Relaxed point defects in Rb2NbTaO6 (P4mm)

Each is one defect in a periodic cell, named by the atoms that it adds and removes. Nearby atoms may have rearranged, and its site needn't be the most stable one. Unless it was free, the lattice is the bulk crystal's, which may come from another functional.

One O vacancy (Nb8O47Rb16Ta8, charge +2), loosely relaxed in r2SCAN:
79
Lattice="-11.322 0 0 0 -11.322 0 -5.661 -5.661 8.486" pbc="T T T"
Rb -2.829 -11.279 0.031
Rb -2.828 -5.7 0.028
Rb -11.282 -2.832 0.027
Rb -5.703 -2.831 0.031
O -2.834 -2.825 0.062
Ta -8.486 -8.497 1.64
O -4.251 -9.89 2.029
O -1.409 -9.889 2.039
O -4.249 -7.087 2.038
O -1.409 -7.087 2.028
O -9.894 -4.25 2.027
O -7.09 -4.248 2.038
O -9.893 -1.408 2.039
O -7.09 -1.409 2.029
O -9.854 -9.852 2.053
O -7.126 -9.855 2.057
O -9.855 -7.126 2.052
O -7.128 -7.125 2.051
O -4.235 -4.231 2.082
O -1.429 -4.229 2.09
O -4.235 -1.423 2.092
O -1.427 -1.423 2.081
Nb -11.316 -11.326 2.237
Nb -5.662 -11.319 2.236
Ta -2.826 -8.495 2.224
Nb -11.317 -5.665 2.239
Nb -5.658 -5.669 2.237
Ta -8.486 -2.834 2.224
Ta -2.829 -2.833 2.216
O -11.305 -11.297 4.078
O -5.684 -11.297 4.08
O -2.832 -8.487 4.076
O -11.303 -5.678 4.08
O -5.686 -5.676 4.078
O -8.494 -2.828 4.076
Rb -8.491 -11.257 4.235
Rb -2.829 -11.284 4.23
Rb -11.255 -8.49 4.233
Rb -5.726 -8.49 4.236
Rb -8.492 -5.729 4.234
Rb -2.829 -5.696 4.233
Rb -11.286 -2.832 4.233
Rb -5.698 -2.831 4.23
O -2.833 -2.826 4.177
Ta -14.147 -14.153 6.188
O -7.088 -12.731 6.249
O -4.251 -9.895 6.249
O -9.898 -4.252 6.25
O -12.751 -12.745 6.259
O -9.896 -12.728 6.261
O -4.236 -12.746 6.269
O -12.73 -9.893 6.26
O -9.858 -9.854 6.294
O -7.123 -9.858 6.307
O -12.731 -7.085 6.25
O -9.859 -7.123 6.32
O -7.128 -7.124 6.296
O -4.253 -7.085 6.261
O -7.088 -4.252 6.26
O -12.753 -4.229 6.275
O -4.238 -4.232 6.259
Ta -8.487 -14.156 6.431
Ta -14.149 -8.495 6.431
Nb -11.307 -11.318 6.471
Nb -5.664 -11.318 6.47
Nb -11.316 -5.667 6.472
Nb -5.659 -5.67 6.472
Ta -8.484 -8.496 6.705
O -14.154 -14.15 8.286
O -8.494 -14.148 8.289
O -11.327 -11.317 8.316
O -5.661 -11.32 8.314
O -14.155 -8.488 8.289
O -11.326 -5.655 8.318
O -5.665 -5.654 8.317
Rb -11.275 -14.151 8.435
Rb -5.711 -14.154 8.433
Rb -14.15 -11.271 8.431
Rb -14.153 -5.707 8.436

One Ta vacancy (Nb8O48Rb16Ta7, charge -5), loosely relaxed in r2SCAN:
79
Lattice="-11.322 0 0 0 -11.322 0 -5.661 -5.661 8.486" pbc="T T T"
Rb -2.829 -11.321 0.006
Rb -2.829 -5.663 0.01
Rb -11.32 -2.833 0.011
Rb -5.662 -2.833 0.006
Rb -8.491 -11.197 0.064
Rb -11.187 -8.493 0.073
Rb -5.786 -8.492 0.064
Rb -8.49 -5.795 0.073
O -10.031 -10.046 2.011
O -6.954 -10.028 2.01
O -4.2 -9.9 2.038
O -1.458 -7.094 2.043
O -6.936 -6.951 2.01
O -10.041 -6.941 2.015
O -9.888 -4.202 2.044
O -4.218 -4.233 1.999
O -1.43 -4.229 1.998
O -7.081 -1.46 2.038
O -4.22 -1.439 2.002
O -1.428 -1.442 1.999
O -1.462 -9.9 2.054
O -4.2 -7.089 2.052
O -7.082 -4.198 2.053
Ta -2.832 -2.829 2.061
O -9.893 -1.46 2.054
Ta -2.836 -8.487 2.246
Ta -8.496 -2.825 2.246
Nb -11.306 -11.295 2.258
Nb -5.688 -11.294 2.253
Nb -11.307 -5.676 2.262
Nb -5.688 -5.676 2.257
O -2.828 -2.832 4.047
O -2.833 -8.49 4.117
O -8.492 -2.826 4.117
O -11.328 -11.315 4.161
O -5.661 -11.321 4.153
Rb -2.832 -11.332 4.193
Rb -8.49 -11.169 4.15
Rb -11.168 -8.493 4.151
Rb -5.813 -8.492 4.151
Rb -8.489 -5.814 4.152
O -11.322 -5.661 4.166
O -5.668 -5.654 4.16
Rb -2.831 -5.649 4.188
Rb -11.333 -2.83 4.188
Rb -5.651 -2.829 4.192
O -8.488 -8.495 4.575
Ta -14.157 -14.147 6.249
O -12.726 -12.729 6.185
O -4.254 -12.727 6.192
O -12.725 -4.255 6.197
O -4.254 -4.256 6.186
O -9.892 -12.752 6.266
O -7.092 -12.752 6.253
O -12.753 -9.891 6.266
O -4.231 -9.891 6.253
O -12.748 -7.096 6.25
O -4.231 -7.09 6.265
O -9.886 -4.235 6.25
O -7.091 -4.23 6.265
Ta -8.486 -14.157 6.443
Nb -11.32 -11.33 6.441
Nb -5.664 -11.318 6.441
O -9.921 -9.925 6.381
O -7.06 -9.923 6.384
Ta -14.148 -8.496 6.443
Ta -8.498 -8.486 6.389
O -9.921 -7.063 6.393
O -7.058 -7.062 6.38
Nb -11.33 -5.653 6.439
Nb -5.653 -5.663 6.441
O -14.148 -14.156 8.043
O -8.492 -14.151 8.306
O -11.347 -11.333 8.302
O -5.641 -11.341 8.3
O -14.154 -8.49 8.306
O -11.34 -5.643 8.302
O -5.649 -5.636 8.302
O -8.487 -8.496 8.472

One Nb vacancy (Nb7O48Rb16Ta8, charge -5), loosely relaxed in r2SCAN:
79
Lattice="-11.322 0 0 0 -11.322 0 -5.661 -5.661 8.486" pbc="T T T"
Rb -5.658 -8.484 0
Rb -2.839 -5.664 0
Rb -8.617 -11.323 0.08
Rb -2.696 -11.323 0.09
Rb -11.321 -8.626 0.09
Rb -11.322 -2.704 0.08
O -4.277 -9.901 2.046
O -9.762 -9.776 2.019
O -1.556 -9.766 2.024
O -7.064 -7.08 1.995
O -4.245 -7.076 1.995
O -1.421 -7.045 2.046
O -9.888 -4.279 2.04
O -7.065 -4.255 1.997
O -4.242 -4.258 1.996
O -1.546 -1.56 2.021
O -9.779 -1.543 2.02
O -7.043 -1.434 2.04
O -7.042 -9.896 2.054
O -9.888 -7.042 2.056
Nb -5.663 -5.659 2.067
O -1.425 -4.279 2.056
O -4.28 -1.434 2.058
Ta -8.514 -2.808 2.246
Nb -5.666 -11.317 2.25
Ta -8.514 -8.503 2.252
Ta -2.819 -8.503 2.257
Nb -11.327 -5.656 2.25
Ta -2.819 -2.809 2.253
O -5.659 -5.663 4.045
Rb -11.32 -14.002 4.136
Rb -14 -11.324 4.136
Rb -8.642 -11.324 4.136
O -5.666 -11.319 4.115
Rb -11.319 -8.644 4.137
O -11.324 -5.656 4.115
O -8.483 -2.839 4.144
O -8.489 -8.48 4.153
Rb -5.661 -8.474 4.198
O -2.836 -8.486 4.159
Rb -8.477 -5.661 4.201
Rb -2.848 -5.662 4.197
Rb -5.662 -2.845 4.201
O -2.842 -2.833 4.153
O -11.318 -11.327 4.546
O -7.099 -7.101 6.2
O -4.219 -7.101 6.214
O -7.099 -4.221 6.205
O -4.22 -4.223 6.199
O -7.076 -12.738 6.253
O -4.246 -12.738 6.268
O -9.871 -9.875 6.35
O -7.076 -9.905 6.265
O -4.24 -9.911 6.251
O -12.732 -7.083 6.252
O -9.905 -7.076 6.266
Nb -5.668 -5.654 6.283
O -12.739 -4.246 6.267
O -9.905 -4.246 6.253
Ta -14.15 -14.16 6.432
Ta -8.496 -14.148 6.431
O -12.77 -12.773 6.35
O -9.873 -12.772 6.353
Nb -11.33 -11.314 6.36
O -12.769 -9.876 6.363
Ta -14.16 -8.484 6.43
Ta -8.485 -8.494 6.432
Nb -5.657 -11.327 6.457
Nb -11.317 -5.665 6.457
O -5.658 -5.663 8.072
O -14.169 -14.16 8.295
O -8.478 -14.166 8.292
O -5.664 -11.318 8.317
O -14.163 -8.481 8.295
O -8.484 -8.476 8.295
O -11.325 -5.659 8.317
Rb -14.145 -11.325 8.482
O -11.317 -11.328 8.457
Rb -11.319 -8.5 8.483

One Nb vacancy (Nb7O48Rb16Ta8, charge -4, atomic moments summing to 0.8 μB), loosely relaxed in r2SCAN:
79
Lattice="-11.322 0 0 0 -11.322 0 -5.661 -5.661 8.486" pbc="T T T"
Rb -8.623 -11.323 0.066
Rb -2.697 -11.326 0.061
Rb -11.319 -8.625 0.061
Rb -11.322 -2.699 0.066
O -7.037 -9.895 2.049
O -4.247 -9.904 2.039
O -9.766 -9.781 2.015
O -1.544 -9.778 2.014
O -7.066 -7.084 1.997
O -4.238 -7.083 1.999
O -1.418 -7.074 2.039
O -9.889 -4.282 2.04
O -4.237 -4.256 1.998
O -1.427 -4.284 2.05
O -7.071 -4.25 1.999
O -1.541 -1.556 2.017
O -9.78 -1.541 2.023
O -7.04 -1.433 2.04
O -9.893 -7.054 2.051
Nb -5.673 -5.649 2.06
O -4.267 -1.429 2.052
Nb -5.67 -11.33 2.243
Nb -11.313 -5.652 2.243
Ta -8.514 -2.808 2.249
Ta -8.505 -8.495 2.251
Ta -2.84 -8.482 2.256
Ta -2.827 -2.817 2.252
O -5.657 -5.665 4.032
O -5.664 -11.32 4.097
O -8.487 -8.477 4.141
O -2.843 -8.478 4.141
O -11.323 -5.658 4.097
O -8.484 -2.838 4.139
O -2.845 -2.836 4.141
Rb -11.323 -14.001 4.15
Rb -14.008 -11.322 4.153
Rb -8.643 -11.321 4.151
Rb -11.322 -8.636 4.154
Rb -5.664 -8.476 4.215
Rb -8.476 -5.66 4.214
Rb -2.846 -5.658 4.214
Rb -5.663 -2.846 4.213
O -11.322 -11.324 4.546
O -7.101 -7.102 6.2
O -4.218 -7.102 6.213
O -7.101 -4.22 6.205
O -4.22 -4.22 6.199
O -7.076 -12.737 6.256
O -4.246 -12.737 6.271
O -7.076 -9.906 6.268
O -4.24 -9.912 6.256
O -12.732 -7.082 6.256
O -9.907 -7.076 6.27
Nb -5.667 -5.654 6.282
O -12.738 -4.246 6.27
O -9.906 -4.247 6.256
Ta -14.15 -14.161 6.442
Ta -8.497 -14.147 6.439
O -12.772 -12.772 6.352
O -9.873 -12.771 6.355
Nb -11.33 -11.315 6.355
O -12.771 -9.874 6.365
O -9.872 -9.873 6.351
Ta -14.162 -8.482 6.444
Ta -8.483 -8.495 6.441
Nb -5.658 -11.327 6.47
Nb -11.317 -5.665 6.47
O -5.659 -5.662 8.069
O -14.166 -14.159 8.303
O -8.48 -14.164 8.3
O -5.664 -11.319 8.33
O -14.163 -8.481 8.306
O -8.485 -8.478 8.303
O -11.324 -5.659 8.33
Rb -11.32 -14.141 8.47
Rb -14.142 -11.325 8.473
O -11.316 -11.328 8.473
Rb -8.503 -11.325 8.471
Rb -11.32 -8.503 8.473

One interstitial Rb atom (Nb8O48Rb17Ta8, charge +1), loosely relaxed in r2SCAN:
81
Lattice="-11.322 0 0 0 -11.322 0 -5.661 -5.661 8.486" pbc="T T T"
Rb -2.801 -5.696 0.071
Rb -5.696 -2.8 0.07
O -2.746 -2.742 0.069
O -9.901 -9.888 1.949
O -4.24 -9.898 1.943
O -7.055 -7.048 1.887
O -9.9 -4.237 1.944
O -7.064 -9.933 1.951
O -1.441 -9.861 1.981
Ta -8.452 -8.477 1.998
O -9.938 -7.058 1.951
O -4.266 -7.087 2.02
O -1.467 -7.047 1.985
O -7.088 -4.267 2.021
O -1.418 -4.211 2.043
O -7.044 -1.471 1.972
O -9.864 -1.436 1.981
O -4.211 -1.416 2.045
O -1.445 -1.439 1.951
Nb -11.344 -11.367 2.066
O -4.236 -4.232 2.064
Nb -5.606 -11.318 2.165
Ta -2.862 -8.491 2.158
Nb -5.669 -5.686 2.244
Nb -11.305 -5.62 2.167
Ta -8.478 -2.877 2.157
Ta -2.817 -2.835 2.249
O -8.319 -8.297 3.801
O -11.494 -11.473 3.88
O -5.561 -11.3 4.032
O -2.932 -8.495 4.027
O -11.308 -5.561 4.034
O -8.5 -2.933 4.027
Rb -8.056 -11.757 4.102
Rb -11.742 -8.072 4.115
O -5.696 -5.688 4.123
O -2.81 -2.804 4.148
Rb -11.296 -14.126 4.231
Rb -14.132 -11.299 4.237
Rb -5.701 -8.511 4.235
Rb -8.507 -5.693 4.241
Rb -2.855 -5.646 4.22
Rb -5.644 -2.858 4.218
Rb -9.873 -9.888 4.552
O -4.242 -4.234 6.243
O -7.052 -12.778 6.287
O -12.736 -12.728 6.322
O -9.878 -12.651 6.25
O -4.24 -12.726 6.269
O -12.67 -9.866 6.251
O -7.181 -9.897 6.274
O -4.241 -9.891 6.267
O -9.911 -7.161 6.272
O -4.237 -7.097 6.273
O -12.783 -7.047 6.284
O -12.73 -4.238 6.268
O -9.905 -4.233 6.267
O -7.101 -4.235 6.274
Ta -14.152 -14.174 6.382
O -7.1 -7.091 6.351
Nb -5.659 -5.681 6.418
Ta -8.484 -14.17 6.456
Nb -5.641 -11.326 6.457
Ta -14.156 -8.497 6.459
Nb -11.311 -5.656 6.46
Nb -11.357 -11.357 6.675
Ta -8.473 -8.468 6.753
O -9.891 -9.873 6.924
O -14.156 -14.146 8.262
O -8.518 -14.14 8.3
O -5.677 -11.289 8.294
O -14.146 -8.514 8.304
O -11.296 -5.668 8.298
O -5.665 -5.654 8.279
Rb -8.487 -16.941 8.474
Rb -11.316 -14.193 8.456
Rb -5.674 -14.146 8.451
O -11.402 -11.393 8.477
Rb -14.192 -11.317 8.452
Rb -16.939 -8.489 8.48
Rb -14.144 -5.675 8.452

One interstitial Ta atom (Nb8O48Rb16Ta9, charge +5), loosely relaxed in r2SCAN:
81
Lattice="-11.322 0 0 0 -11.322 0 -5.661 -5.661 8.486" pbc="T T T"
Rb -11.264 -8.538 0.041
O -11.294 -5.669 0.026
O -2.821 -8.52 0.084
Rb -2.854 -5.634 0.087
O -7.183 -1.314 1.318
Nb -5.396 -11.326 1.825
O -7.225 -9.993 1.792
Ta -8.488 -3.069 1.768
O -9.807 -1.271 1.752
O -7.064 -4.255 1.999
O -4.209 -1.444 2.023
O -12.691 -9.88 2.091
O -4.206 -9.897 2.094
O -12.73 -7.091 2.119
O -9.918 -7.144 2.081
O -7.056 -7.125 2.055
O -4.214 -7.117 2.107
O -12.705 -4.264 2.098
O -9.9 -4.262 2.059
O -4.223 -4.253 2.068
O -1.383 -1.453 2.055
Nb -11.441 -11.345 2.249
O -9.649 -10.151 2.185
Ta -8.469 -8.397 2.25
Nb -5.595 -5.7 2.25
Ta -2.791 -2.914 2.239
Ta -2.787 -8.446 2.282
Nb -11.348 -5.702 2.291
Ta -8.217 -11.608 2.458
O -8.339 -13.45 3.461
O -6.359 -11.482 3.496
O -11.299 -11.365 4.079
O -8.452 -8.511 4.081
O -11.287 -5.663 4.149
O -5.688 -5.666 4.077
O -2.815 -2.815 4.081
Rb -5.741 -14.095 4.223
O -2.819 -8.519 4.164
Rb -11.18 -14.12 4.253
Rb -2.9 -11.353 4.27
Rb -5.702 -8.613 4.256
Rb -11.267 -8.536 4.316
Rb -14.159 -5.653 4.278
Rb -8.465 -5.58 4.269
Rb -8.638 -11.196 4.97
O -4.258 -7.122 6.231
O -12.705 -4.217 6.228
O -4.273 -4.204 6.168
O -7.123 -15.504 6.298
O -12.753 -12.728 6.26
O -4.293 -12.712 6.269
O -12.773 -9.93 6.296
O -4.272 -9.944 6.272
Ta -14.184 -8.491 6.324
O -12.729 -7.103 6.275
O -7.1 -7.064 6.274
O -9.872 -7.039 6.313
O -9.856 -4.205 6.299
Ta -14.193 -14.133 6.389
O -7.1 -12.748 6.441
O -7.056 -9.87 6.447
Nb -11.3 -5.625 6.371
Nb -5.709 -5.629 6.422
O -9.91 -12.793 6.467
O -9.953 -9.813 6.461
Nb -11.415 -11.326 6.574
Ta -8.495 -8.432 6.588
Ta -8.493 -14.14 6.737
Nb -5.659 -11.32 6.688
Rb -14.232 -5.579 8.031
O -14.195 -14.147 8.238
O -14.21 -8.581 8.281
O -11.241 -5.595 8.313
O -5.674 -5.615 8.264
O -11.38 -11.339 8.415
Rb -11.284 -8.531 8.408
O -8.472 -8.438 8.439
Rb -11.386 -14.134 8.475
Rb -14.158 -11.426 8.452
Rb -5.678 -8.444 8.461
Rb -8.402 -5.664 8.461

One interstitial Nb atom (Nb9O48Rb16Ta8, charge +5), loosely relaxed in r2SCAN:
81
Lattice="-11.322 0 0 0 -11.322 0 -5.661 -5.661 8.486" pbc="T T T"
Rb -11.266 -8.537 0.04
O -11.294 -5.669 0.022
O -2.821 -8.519 0.081
Rb -2.853 -5.636 0.085
O -7.173 -1.324 1.337
Nb -5.393 -11.325 1.839
O -7.216 -9.984 1.796
Ta -8.489 -3.073 1.779
O -9.816 -1.282 1.753
O -7.063 -4.259 1.997
O -4.206 -1.445 2.021
O -9.668 -10.133 2.149
O -12.695 -9.88 2.089
O -4.202 -9.896 2.091
O -12.731 -7.092 2.117
O -9.918 -7.138 2.078
O -7.057 -7.121 2.053
O -4.215 -7.117 2.106
O -12.706 -4.262 2.096
O -9.901 -4.267 2.056
O -4.223 -4.253 2.067
O -1.385 -1.452 2.053
Nb -11.448 -11.342 2.242
Ta -8.473 -8.391 2.241
Ta -2.792 -2.914 2.241
Ta -2.789 -8.445 2.283
Nb -11.351 -5.701 2.292
Nb -5.595 -5.699 2.25
Nb -8.23 -11.596 2.456
O -8.348 -13.481 3.476
O -6.325 -11.472 3.514
O -11.292 -11.36 4.071
O -8.457 -8.515 4.071
O -11.289 -5.662 4.149
O -5.688 -5.666 4.078
O -2.816 -2.815 4.082
Rb -5.739 -14.096 4.224
O -2.82 -8.517 4.164
Rb -11.183 -14.12 4.255
Rb -2.898 -11.353 4.271
Rb -5.705 -8.609 4.256
Rb -11.267 -8.534 4.315
Rb -14.159 -5.652 4.28
Rb -8.466 -5.582 4.272
Rb -8.63 -11.202 4.967
O -4.259 -7.12 6.232
O -12.707 -4.217 6.231
O -4.272 -4.204 6.174
O -7.122 -15.506 6.299
O -12.752 -12.728 6.26
O -4.29 -12.712 6.27
O -12.772 -9.928 6.295
O -4.27 -9.942 6.273
Ta -14.184 -8.491 6.329
O -12.73 -7.102 6.275
O -7.101 -7.064 6.273
O -9.873 -7.04 6.313
O -9.857 -4.206 6.302
Ta -14.19 -14.134 6.391
O -7.098 -12.75 6.441
O -7.056 -9.87 6.445
Nb -11.301 -5.627 6.378
Nb -5.707 -5.631 6.423
O -9.91 -12.792 6.464
O -9.952 -9.816 6.456
Nb -11.412 -11.327 6.572
Ta -8.494 -8.434 6.586
Ta -8.493 -14.141 6.734
Nb -5.658 -11.321 6.683
Rb -14.229 -5.583 8.038
O -14.192 -14.145 8.243
O -14.207 -8.571 8.284
O -11.25 -5.599 8.316
O -5.675 -5.618 8.266
Rb -14.158 -11.42 8.448
O -11.378 -11.338 8.412
Rb -11.284 -8.531 8.406
O -8.472 -8.44 8.436
Rb -11.382 -14.134 8.474
Rb -5.678 -8.447 8.459
Rb -8.407 -5.665 8.459

One interstitial Nb atom (Nb9O48Rb16Ta8, charge +4, atomic moments summing to 0.9 μB), loosely relaxed in r2SCAN:
81
Lattice="-11.322 0 0 0 -11.322 0 -5.661 -5.661 8.486" pbc="T T T"
Rb -11.263 -8.536 0.046
O -2.819 -8.522 0.067
Rb -2.855 -5.635 0.087
O -7.115 -1.404 1.392
O -7.179 -9.903 1.828
Ta -8.489 -3.029 1.795
O -9.823 -1.297 1.755
Nb -5.455 -11.339 1.859
O -9.896 -4.265 2.039
O -7.073 -4.258 1.994
O -4.201 -1.44 2.021
O -9.658 -10.107 2.142
O -12.681 -9.891 2.091
O -4.195 -9.914 2.069
O -9.916 -7.132 2.08
O -7.07 -7.1 2.064
O -4.217 -7.118 2.101
O -1.408 -7.1 2.104
O -4.222 -4.251 2.06
O -1.39 -4.259 2.084
O -1.377 -1.451 2.057
Nb -5.605 -5.692 2.247
Ta -2.802 -2.891 2.233
Nb -11.399 -11.357 2.256
Ta -2.798 -8.471 2.273
Ta -8.472 -8.397 2.28
Nb -11.358 -5.695 2.281
Nb -8.17 -11.574 2.498
O -8.352 -13.504 3.518
O -6.277 -11.45 3.595
O -11.294 -11.361 4.094
O -8.465 -8.496 4.119
O -11.294 -5.66 4.141
O -5.688 -5.66 4.081
O -2.818 -2.816 4.079
Rb -11.187 -14.125 4.245
Rb -5.737 -14.103 4.213
Rb -5.699 -8.603 4.243
O -2.824 -8.523 4.158
Rb -2.898 -11.354 4.255
Rb -11.282 -8.531 4.304
Rb -14.161 -5.657 4.261
Rb -8.471 -5.564 4.263
Rb -8.653 -11.214 4.963
O -4.257 -7.117 6.232
O -12.714 -4.222 6.225
O -4.264 -4.218 6.177
O -7.119 -15.508 6.296
O -12.755 -12.732 6.253
O -4.292 -12.718 6.256
O -12.776 -9.932 6.29
O -4.273 -9.944 6.259
Ta -14.189 -8.49 6.334
O -12.733 -7.104 6.267
O -7.098 -7.064 6.269
O -9.874 -7.04 6.306
O -9.859 -4.207 6.297
Ta -14.194 -14.136 6.384
O -7.104 -12.754 6.431
O -7.059 -9.87 6.43
Nb -11.312 -5.628 6.379
Nb -5.706 -5.629 6.422
O -9.918 -12.8 6.47
O -9.958 -9.818 6.451
Nb -11.421 -11.326 6.564
Ta -8.497 -8.428 6.565
Ta -8.497 -14.145 6.72
Nb -5.666 -11.322 6.652
Rb -14.216 -5.599 8.079
O -14.191 -14.146 8.228
O -14.209 -8.57 8.269
O -11.268 -5.597 8.3
O -5.672 -5.618 8.262
O -11.384 -11.339 8.405
Rb -11.279 -8.536 8.401
O -8.471 -8.438 8.419
Rb -11.385 -14.131 8.483
Rb -14.167 -11.417 8.457
O -16.962 -11.332 8.478
Rb -5.681 -8.451 8.459
Rb -8.411 -5.667 8.475

O in place of one Rb atom (Nb8O49Rb15Ta8, charge +1), loosely relaxed in r2SCAN:
80
Lattice="-11.322 0 0 0 -11.322 0 -5.661 -5.661 8.486" pbc="T T T"
O -9.016 -1.214 0.337
O -9.676 -1.379 1.66
O -9.892 -9.901 1.979
O -7.067 -9.906 2.041
O -4.197 -9.876 2.042
O -1.416 -9.892 2.046
O -9.882 -7.056 2.012
O -7.06 -7.069 2.007
O -4.209 -7.089 2.047
O -1.414 -7.103 2.043
O -7.077 -4.248 2.042
O -4.245 -4.246 2.011
O -1.412 -4.249 2.014
O -4.212 -1.411 2.013
O -1.355 -1.448 1.981
Nb -11.378 -11.236 2.126
Ta -2.887 -8.485 2.059
O -9.876 -4.185 2.069
O -7.03 -1.487 2.143
Nb -5.739 -11.363 2.219
Ta -8.503 -8.515 2.157
Nb -11.343 -5.676 2.234
Nb -5.645 -5.686 2.234
Ta -2.835 -2.818 2.184
Ta -8.41 -2.946 2.32
O -11.271 -11.37 3.971
O -8.512 -8.492 4.024
O -2.825 -2.82 4.032
O -5.654 -11.31 4.077
O -2.839 -8.48 4.143
O -11.335 -5.655 4.071
O -5.666 -5.655 4.07
Rb -2.827 -11.359 4.216
Rb -8.504 -11.313 4.236
Rb -11.293 -8.497 4.218
Rb -5.723 -8.5 4.215
Rb -2.831 -5.601 4.224
O -8.522 -2.823 4.162
Rb -11.344 -14.155 4.254
Rb -5.622 -14.152 4.286
Rb -8.513 -5.702 4.288
Ta -14.169 -8.478 6.078
O -12.772 -7.07 6.236
O -4.259 -7.08 6.23
O -9.906 -15.539 6.327
O -12.759 -12.723 6.278
O -9.905 -12.739 6.324
O -7.106 -12.745 6.29
O -4.234 -12.737 6.292
O -9.931 -9.894 6.256
O -7.105 -9.894 6.263
O -4.233 -9.861 6.268
O -12.79 -9.847 6.317
O -9.931 -7.075 6.297
O -7.096 -7.07 6.281
O -12.743 -4.208 6.279
O -7.102 -4.216 6.314
O -4.253 -4.222 6.283
Ta -14.151 -14.178 6.521
Ta -8.499 -14.192 6.493
Nb -11.31 -11.342 6.492
Nb -5.675 -11.34 6.451
Ta -8.5 -8.48 6.455
Nb -11.395 -5.679 6.531
Nb -5.611 -5.673 6.516
O -11.334 -11.311 8.332
O -5.666 -11.312 8.298
O -8.511 -8.494 8.309
O -5.703 -5.637 8.35
O -14.153 -14.124 8.361
O -8.497 -14.148 8.433
Rb -5.668 -8.527 8.431
O -11.375 -5.668 8.365
Rb -11.358 -14.17 8.485
Rb -16.965 -14.13 8.469
Rb -8.486 -11.297 8.468
Rb -14.173 -11.249 8.452
Rb -11.367 -8.481 8.462
O -14.213 -8.231 8.477
Rb -8.525 -5.688 8.47

O in place of one Rb atom (Nb8O49Rb15Ta8, charge -1), loosely relaxed in r2SCAN:
80
Lattice="-11.322 0 0 0 -11.322 0 -5.661 -5.661 8.486" pbc="T T T"
Rb -2.83 -11.305 0.006
Rb -5.67 -8.487 0.009
Rb -0.009 -8.498 0.009
Rb -8.508 -5.663 -0.001
Rb -2.844 -5.648 0.003
O -8.318 -2.98 0.043
Rb -5.644 -2.8 0.004
Rb -0.012 -2.839 0.014
O -9.908 -9.897 2.015
O -7.085 -9.889 2.04
O -4.239 -9.873 2.04
O -9.915 -7.078 2.025
O -7.097 -7.075 2.006
O -1.443 -7.076 2.041
O -4.248 -4.215 2.013
O -1.431 -4.226 2.035
O -4.242 -1.399 2.031
O -1.428 -1.409 2.008
O -1.436 -9.878 2.054
O -4.239 -7.074 2.056
O -9.907 -4.232 2.073
O -7.103 -4.225 2.057
O -9.908 -1.444 2.1
O -7.085 -1.418 2.1
Nb -11.272 -11.335 2.192
Nb -5.703 -11.322 2.218
Ta -8.493 -8.514 2.173
Ta -2.825 -8.5 2.229
Nb -11.31 -5.651 2.242
Nb -5.67 -5.651 2.218
Ta -2.829 -2.81 2.208
Ta -8.482 -2.814 2.277
O -8.506 -8.486 4.042
O -11.327 -11.313 4.054
O -5.662 -11.296 4.083
O -2.843 -8.464 4.147
O -11.329 -5.644 4.085
O -5.701 -5.61 4.051
O -8.49 -2.828 4.148
O -2.836 -2.8 4.062
Rb -2.834 -11.318 4.243
Rb -11.297 -8.494 4.215
Rb -5.713 -8.49 4.202
Rb -2.824 -5.593 4.203
Rb -11.337 -14.14 4.265
Rb -5.651 -14.133 4.263
Rb -8.5 -11.305 4.258
Rb -8.5 -5.667 4.26
O -4.324 -6.996 5.957
O -12.689 -7.09 6.163
O -12.759 -12.739 6.29
O -9.895 -12.737 6.296
O -7.079 -12.724 6.288
O -4.226 -12.711 6.304
O -12.749 -9.869 6.273
O -9.903 -9.887 6.269
O -7.08 -9.884 6.279
O -4.226 -9.811 6.316
Ta -14.193 -8.395 6.318
O -9.902 -7.067 6.299
O -7.099 -7.071 6.278
O -12.75 -4.215 6.281
O -9.91 -4.23 6.301
O -7.085 -4.221 6.299
O -4.254 -4.186 6.264
Ta -14.15 -14.176 6.521
Ta -8.51 -14.166 6.477
Nb -11.347 -11.285 6.469
Nb -5.671 -11.329 6.472
Ta -8.488 -8.46 6.464
Nb -11.378 -5.662 6.515
Nb -5.611 -5.656 6.488
O -14.603 -7.428 7.962
O -11.341 -11.293 8.322
O -5.671 -11.305 8.323
O -8.493 -8.477 8.32
O -5.636 -5.673 8.335
O -14.163 -14.148 8.366
O -8.501 -14.134 8.355
O -11.364 -5.66 8.354
